Relaxed structures: P63/mmc Re(0001) on P-3m1 Nd2O2Se(0001)

9 cells of Re(0001) on 4 of Nd2O2Se(0001), with [2-1-10] along [11-20]; the film is strained by −3.3% and −3.3% in the plane and +1.7% along its normal. The learned potential PET-MAD placed the film on the substrate, for up to three pairs of terminations. DFT then relaxed up to 6 Å on each side of the interface, with the rest of the substrate held and the rest of the film rigid, and the same atoms of each slab alone.

The interface (Nd24O24Re54Se12), relaxed in r2SCAN+rVV10:
114
Lattice="7.9811 0 0 -3.9906 6.9119 0 0 0 48" pbc="T T F"
O -0.001 2.302 7.265
O 3.989 2.302 7.265
O -1.997 5.758 7.265
O 1.994 5.758 7.265
Nd 1.993 1.152 7.842
Nd 5.983 1.152 7.842
Nd -0.002 4.608 7.842
Nd 3.988 4.608 7.842
Se -0.001 0.004 9.946
Se 3.99 0.004 9.946
Se -1.996 3.459 9.946
Se 1.994 3.459 9.946
Nd 0 2.304 12.052
Nd 3.991 2.304 12.052
Nd -1.995 5.76 12.052
Nd 1.995 5.76 12.052
O 1.995 1.152 12.657
O 5.986 1.152 12.657
O 0 4.608 12.657
O 3.991 4.608 12.657
O 0 2.304 14.421
O 3.991 2.304 14.421
O -1.995 5.76 14.421
O 1.995 5.76 14.421
Nd 1.995 1.152 15.025
Nd 5.986 1.152 15.025
Nd 0 4.608 15.025
Nd 3.991 4.608 15.025
Se 0 0 17.05
Se 3.991 0 17.05
Se -1.995 3.456 17.05
Se 1.995 3.456 17.05
Nd 0 2.304 19.075
Nd 3.991 2.304 19.075
Nd -1.995 5.76 19.075
Nd 1.995 5.76 19.075
O 1.995 1.152 19.68
O 5.986 1.152 19.68
O 0 4.608 19.68
O 3.991 4.608 19.68
O 0 2.304 21.444
O 3.991 2.304 21.444
O -1.995 5.76 21.444
O 1.995 5.76 21.444
Nd 3.989 4.609 22.033
Nd 2.001 1.149 22.061
Nd 5.978 1.149 22.06
Nd -0.002 4.617 22.059
Se 5.926 3.491 24.05
Se 2.048 3.493 24.056
Se 3.985 6.848 24.056
Se 3.99 0.001 24.188
Nd -0.009 2.31 25.759
Nd 3.981 2.357 26.257
Nd -2.046 5.743 26.257
Nd 2.039 5.735 26.269
O 1.849 1.238 26.627
O 6.111 1.24 26.637
O -0.014 4.457 26.639
O 3.994 4.607 26.564
Re 1.59 1.387 28.575
Re 6.369 1.386 28.588
Re -0.01 4.161 28.59
Re 3.97 1.541 29.434
Re -1.344 6.162 29.435
Re 1.308 6.159 29.418
Re 2.504 3.766 29.544
Re 5.42 3.784 29.515
Re 3.977 6.317 29.543
Re -0.016 2.314 30.515
Re 5.358 2.267 31.637
Re -1.279 4.596 31.637
Re 0.014 6.906 31.634
Re 1.342 0.046 31.682
Re 6.649 0.03 31.692
Re 2.626 2.272 31.682
Re 1.303 4.596 31.692
Re 3.986 4.611 31.666
Re 5.356 3.82 33.824
Re 2.701 3.813 33.886
Re 4.035 6.123 33.886
Re 1.352 1.524 34.006
Re 4.039 1.519 33.95
Re 6.707 1.539 33.97
Re 0.026 3.792 33.97
Re -1.291 6.112 33.95
Re 1.377 6.118 33.97
Re 0.046 2.278 36.186
Re 2.707 2.278 36.186
Re 5.367 2.278 36.186
Re -1.284 4.582 36.186
Re 1.377 4.582 36.186
Re 4.037 4.582 36.186
Re -2.614 6.886 36.186
Re 0.046 6.886 36.186
Re 2.707 6.886 36.186
Re 1.377 1.51 38.462
Re 4.037 1.51 38.462
Re 6.697 1.51 38.462
Re 0.047 3.814 38.462
Re 2.707 3.814 38.462
Re 5.367 3.814 38.462
Re -1.284 6.118 38.462
Re 1.377 6.118 38.462
Re 4.037 6.118 38.462
Re 0.046 2.277 40.665
Re 2.707 2.277 40.665
Re 5.367 2.277 40.665
Re -1.284 4.581 40.665
Re 1.377 4.581 40.665
Re 4.037 4.581 40.665
Re -2.614 6.885 40.665
Re 0.046 6.885 40.665
Re 2.707 6.885 40.665

The strained slab of P63/mmc Re(0001) alone (Re54), relaxed in r2SCAN+rVV10:
54
Lattice="7.9811 0 0 -3.9906 6.9119 0 0 0 25.6" pbc="T T F"
Re 1.305 1.552 7.223
Re 3.965 1.552 7.223
Re 6.626 1.552 7.223
Re -0.025 3.856 7.223
Re 2.635 3.856 7.223
Re 5.295 3.855 7.223
Re -1.355 6.16 7.223
Re 1.305 6.16 7.223
Re 3.965 6.16 7.223
Re 1.319 0.008 9.376
Re 3.979 0.008 9.376
Re 6.639 0.008 9.376
Re -0.011 2.312 9.376
Re 2.649 2.312 9.376
Re 5.309 2.312 9.376
Re -1.342 4.616 9.376
Re 1.319 4.615 9.376
Re 3.979 4.615 9.376
Re 1.306 1.551 11.706
Re 3.967 1.551 11.706
Re 6.627 1.551 11.706
Re -0.024 3.855 11.706
Re 2.636 3.855 11.706
Re 5.297 3.855 11.706
Re -1.354 6.159 11.706
Re 1.306 6.159 11.706
Re 3.966 6.159 11.706
Re 1.33 0.001 13.931
Re 3.99 0.001 13.931
Re 6.651 0.001 13.931
Re 0 2.305 13.931
Re 2.66 2.305 13.931
Re 5.321 2.305 13.931
Re -1.33 4.609 13.931
Re 1.33 4.609 13.931
Re 3.99 4.609 13.931
Re 1.33 1.537 16.206
Re 3.991 1.537 16.206
Re 6.651 1.537 16.206
Re 0 3.841 16.206
Re 2.66 3.841 16.206
Re 5.321 3.841 16.206
Re -1.33 6.145 16.206
Re 1.33 6.145 16.206
Re 3.991 6.145 16.206
Re 1.33 0 18.409
Re 3.991 0 18.409
Re 6.651 0 18.409
Re 0 2.304 18.409
Re 2.66 2.304 18.409
Re 5.321 2.304 18.409
Re -1.33 4.608 18.409
Re 1.33 4.608 18.409
Re 3.99 4.608 18.409
